Relaxed crystal structures

RbMgVO4 (Pnma), relaxed in r2SCAN:
{"group": "Pnma", "cell": {"a": 8.756, "b": 5.795, "c": 10.175}, "sites": [["Rb", "4c", 0.5346, 0.25, 0.6725], ["Mg", "4c", 0.3181, 0.25, 0.1031], ["V", "4c", 0.2261, 0.25, 0.4443], ["O", "4c", 0.3082, 0.25, 0.2923], ["O", "4c", 0.0341, 0.25, 0.4354], ["O", "8d", 0.2893, 0.0116, 0.5286]]}

RbMgPO4 (Pnma), no spin, relaxed in r2SCAN:
{"group": "Pnma", "cell": {"a": 8.649, "b": 5.535, "c": 9.63}, "sites": [["Rb", "4c", 0.5267, 0.25, 0.6828], ["Mg", "4c", 0.3299, 0.25, 0.1027], ["P", "4c", 0.2233, 0.25, 0.4399], ["O", "4c", 0.309, 0.25, 0.3005], ["O", "4c", 0.0486, 0.25, 0.4189], ["O", "8d", 0.2739, 0.0247, 0.5227]]}

CsMgVO4 (Pnma), relaxed in r2SCAN:
{"group": "Pnma", "cell": {"a": 8.907, "b": 5.834, "c": 10.257}, "sites": [["Cs", "4c", 0.5164, 0.25, 0.6959], ["Mg", "4c", 0.3126, 0.25, 0.0896], ["V", "4c", 0.2171, 0.25, 0.4315], ["O", "4c", 0.2827, 0.25, 0.2754], ["O", "4c", 0.0276, 0.25, 0.4345], ["O", "8d", 0.2848, 0.0127, 0.511]]}

KCdVO4 (Cmcm), relaxed in r2SCAN:
{"group": "Cmcm", "cell": {"a": 5.785, "b": 9.496, "c": 7.457}, "sites": [["K", "4c", 0, 0.3187, 0.25], ["Cd", "4a", 0, 0, 0], ["V", "4c", 0, 0.666, 0.25], ["O", "8f", 0, 0.225, 0.5713], ["O", "8g", 0.245, 0.5593, 0.25]]}

KCaVO4 (Pnma), relaxed in r2SCAN:
{"group": "Pnma", "cell": {"a": 7.188, "b": 5.778, "c": 9.626}, "sites": [["K", "4c", 0.1518, 0.25, 0.0802], ["Ca", "4c", 0.5035, 0.25, 0.7932], ["V", "4c", 0.2206, 0.25, 0.4189], ["O", "4c", 0.993, 0.25, 0.4563], ["O", "4c", 0.3321, 0.25, 0.5764], ["O", "8d", 0.2228, 0.5057, 0.8249]]}

PaVO5 (Pnma), relaxed in r2SCAN:
{"group": "Pnma", "cell": {"a": 8.101, "b": 7.246, "c": 8.035}, "sites": [["Pa", "4c", 0.1166, 0.25, 0.2599], ["V", "4c", 0.8772, 0.25, 0.8612], ["O", "4c", 0.7006, 0.25, 0.9775], ["O", "4c", 0.0427, 0.25, -0.0065], ["O", "4c", 0.3641, 0.25, 0.184], ["O", "8d", 0.1176, 0.5546, 0.2574]]}

KBaVO4 (Pnma), relaxed in PBE0:
{"group": "Pnma", "cell": {"a": 7.783, "b": 5.922, "c": 10.406}, "sites": [["K", "4c", 0.1636, 0.25, 0.0741], ["Ba", "4c", 0.498, 0.25, 0.8036], ["V", "4c", 0.2275, 0.25, 0.4163], ["O", "4c", 0.0114, 0.25, 0.428], ["O", "4c", 0.31, 0.25, 0.5684], ["O", "8d", 0.2088, 0.5129, 0.8372]]}
